Relaxed surfaces of PtNiSn2Th2 (P-4m2)

Miller indices refer to the conventional cell with roughly a = 4.7 Å, c = 6.7 Å. A slab's termination, or an adsorbate's site, needn't be the most stable one. Unless it was free, the lattice is the bulk crystal's, which may come from another functional.

A (001) slab (4 Ni, 4 Pt, 8 Sn and 8 Th atoms), relaxed in r2SCAN+rVV10:
24
Lattice="6.6486 0 0 0 6.6486 0 0 0 28.9699" pbc="T T F"
Ni 3.324 0 8.59
Th 1.629 1.695 9.433
Th 5.02 4.953 9.433
Sn 5.008 1.684 9.451
Sn 1.64 4.965 9.451
Pt 0 0 11.176
Pt 3.324 3.324 11.176
Sn 1.656 1.668 12.819
Sn 4.992 4.981 12.819
Th 4.98 1.655 12.908
Th 1.669 4.993 12.908
Ni 3.324 0 14.494
Ni 0 3.324 14.475
Th 1.655 1.669 16.062
Th 4.993 4.98 16.062
Sn 4.981 1.656 16.151
Sn 1.668 4.992 16.151
Pt 0 0 17.794
Pt 3.324 3.324 17.794
Sn 1.684 1.64 19.518
Th 4.953 1.629 19.537
Th 1.695 5.02 19.537
Sn 4.965 5.008 19.518
Ni 0 3.324 20.38

A (001) slab (2 Ni, 2 Pt, 4 Sn and 4 Th atoms), relaxed in r2SCAN+rVV10 with the first 6 atoms held:
12
Lattice="4.7013 0 0 0 4.7013 0 0 0 27.388" pbc="T T F"
Pt 0 0 11.147
Sn 0 2.351 12.817
Th 2.351 0 12.903
Ni 2.351 2.351 14.485
Th 0 2.351 16.067
Sn 2.351 0 16.152
Ni 2.351 2.351 8.46
Sn 2.351 0 9.439
Th 0 2.351 9.409
Pt 0 0 17.809
Th 2.351 0 19.515
Sn 0 2.351 19.539

A (110) slab (5 Ni, 5 Pt, 10 Sn and 10 Th atoms), relaxed in r2SCAN+rVV10 with the first 16 atoms held:
30
Lattice="6.6486 0 0 0 6.6749 0 0 0 32.2416" pbc="T T F"
Sn 1.662 1.67 12.796
Th 4.986 1.756 12.796
Th 1.662 4.919 12.796
Sn 4.986 5.005 12.796
Pt 3.324 0 14.459
Ni 0 3.337 14.459
Sn 4.986 1.67 16.121
Th 1.662 1.756 16.121
Th 4.986 4.919 16.121
Sn 1.662 5.005 16.121
Pt 0 0 17.783
Ni 3.324 3.337 17.783
Sn 1.662 1.67 19.445
Th 4.986 1.756 19.445
Th 1.662 4.919 19.445
Sn 4.986 5.005 19.445
Ni 0 3.337 8.641
Sn 4.948 1.649 9.459
Th 1.73 1.685 9.503
Sn 1.7 5.026 9.459
Th 4.918 4.99 9.503
Pt 0 0 11.17
Ni 3.324 3.337 11.169
Pt 3.324 0 21.085
Ni 0 3.337 21.089
Th 1.686 1.779 22.735
Th 4.963 4.896 22.735
Sn 4.938 1.732 22.784
Sn 1.71 4.943 22.784
Pt 0 0 23.912

A (112) slab (5 Ni, 5 Pt, 10 Sn and 10 Th atoms), relaxed in r2SCAN+rVV10:
30
Lattice="6.6486 0 0 0 9.4212 0 0 0 25.1638" pbc="T T F"
Th 1.664 2.291 7.838
Sn 5.048 2.323 7.782
Sn 5.035 7.127 7.789
Th 1.721 7.146 7.945
Pt 0.058 4.701 8.08
Ni 0.052 0.035 8.203
Sn 1.675 0.005 10.244
Pt 3.233 2.396 10.176
Th 5 4.806 10.244
Ni 3.195 7.08 10.18
Th 4.978 9.385 10.152
Sn 1.702 4.763 10.251
Th 1.611 7.047 12.542
Pt 6.625 0.037 12.582
Th 1.611 2.448 12.622
Sn 4.932 2.416 12.577
Ni 6.646 4.748 12.582
Sn 4.932 7.08 12.587
Sn 1.675 0.069 14.919
Sn 1.702 4.733 14.913
Th 5 4.69 14.919
Th 4.978 0.11 15.012
Ni 3.195 2.415 14.984
Pt 3.233 7.1 14.988
Ni 0.052 0.04 16.961
Pt 0.058 4.794 17.083
Th 1.721 2.349 17.219
Th 1.664 7.204 17.326
Sn 5.035 2.369 17.375
Sn 5.048 7.173 17.382

A (100) slab (3 Ni, 3 Pt, 6 Sn and 6 Th atoms), relaxed in r2SCAN+rVV10 with the first 6 atoms held:
18
Lattice="4.7013 0 0 0 6.6749 0 0 0 27.3732" pbc="T T F"
Pt 0 0 12.511
Sn 2.351 1.67 12.511
Th 2.351 4.919 12.511
Th 0 1.756 14.862
Ni 2.351 3.337 14.862
Sn 0 5.005 14.862
Sn 2.351 1.575 7.694
Th 2.351 4.831 7.86
Pt 0 6.542 8.041
Th 0 1.686 10.107
Ni 2.351 3.392 10.131
Sn 0 4.907 10.2
Sn 2.351 1.63 17.201
Th 2.351 4.895 17.225
Pt 0 0.053 17.255
Ni 2.351 3.259 19.254
Th 0 1.675 19.559
Sn 0 4.895 19.627

A (001) slab (4 Ni, 4 Pt, 8 Sn and 8 Th atoms), relaxed in r2SCAN+rVV10:
24
Lattice="6.6486 0 0 0 6.6486 0 0 0 28.9699" pbc="T T F"
Pt 0 0 8.351
Sn 1.723 1.723 9.485
Sn 4.926 4.926 9.485
Th 4.931 1.718 9.583
Th 1.718 4.931 9.583
Ni 3.324 0 11.182
Ni 0 3.324 11.182
Th 1.659 1.659 12.739
Th 4.99 4.99 12.739
Sn 4.983 1.665 12.798
Sn 1.665 4.983 12.798
Pt 0 0 14.496
Pt 3.324 3.324 14.474
Sn 1.659 1.659 16.172
Th 4.983 1.666 16.231
Th 1.666 4.983 16.231
Sn 4.99 4.99 16.172
Ni 3.324 0 17.788
Ni 0 3.324 17.788
Th 1.606 1.606 19.387
Th 5.042 5.042 19.387
Sn 5.047 1.601 19.485
Sn 1.601 5.047 19.485
Pt 3.324 3.324 20.618

A (110) slab (5 Ni, 5 Pt, 10 Sn and 10 Th atoms), relaxed in r2SCAN+rVV10 with the first 12 atoms held:
30
Lattice="6.6486 0 0 0 6.6749 0 0 0 30.5794" pbc="T T F"
Pt 0 0 12.796
Ni 3.324 3.337 12.796
Sn 1.662 1.67 14.459
Th 4.986 1.756 14.459
Th 1.662 4.919 14.459
Sn 4.986 5.005 14.459
Pt 3.324 0 16.121
Ni 0 3.337 16.121
Sn 4.986 1.67 17.783
Th 1.662 1.756 17.783
Th 4.986 4.919 17.783
Sn 1.662 5.005 17.783
Sn 1.64 1.691 7.807
Sn 5.009 4.984 7.807
Th 5.023 1.71 7.867
Th 1.625 4.965 7.867
Pt 3.324 0 9.504
Ni 0 3.337 9.507
Th 1.668 1.749 11.141
Sn 4.994 1.678 11.14
Th 4.98 4.926 11.141
Sn 1.655 4.997 11.14
Pt 0 0 19.409
Ni 3.324 3.337 19.398
Sn 1.631 1.684 21.128
Th 4.96 1.749 21.077
Th 1.689 4.925 21.077
Sn 5.017 4.991 21.128
Ni 0 3.337 22.121
Pt 3.324 0 22.364

A (001) slab (6 Ni, 6 Pt, 12 Sn and 12 Th atoms), relaxed in r2SCAN+rVV10 with the first 14 atoms held:
36
Lattice="6.6486 0 0 0 6.6486 0 0 0 35.6448" pbc="T T F"
Ni 3.324 0 14.485
Ni 0 3.324 14.485
Th 1.662 1.662 16.067
Th 4.986 4.986 16.067
Sn 4.986 1.662 16.152
Sn 1.662 4.986 16.152
Pt 0 0 17.822
Pt 3.324 3.324 17.822
Sn 1.662 1.662 19.492
Sn 4.986 4.986 19.492
Th 4.986 1.662 19.578
Th 1.662 4.986 19.578
Ni 3.324 0 21.16
Ni 0 3.324 21.16
Ni 3.324 0 8.59
Th 1.629 1.695 9.433
Th 5.02 4.953 9.433
Sn 5.008 1.684 9.451
Sn 1.64 4.965 9.451
Pt 0 0 11.176
Pt 3.324 3.324 11.176
Sn 1.656 1.668 12.819
Sn 4.992 4.981 12.819
Th 4.98 1.655 12.908
Th 1.669 4.993 12.908
Th 1.655 1.669 22.737
Th 4.993 4.98 22.737
Sn 4.981 1.656 22.826
Sn 1.668 4.992 22.826
Pt 0 0 24.469
Pt 3.324 3.324 24.469
Sn 1.684 1.64 26.193
Th 4.953 1.629 26.212
Th 1.695 5.02 26.212
Sn 4.965 5.008 26.193
Ni 0 3.324 27.054
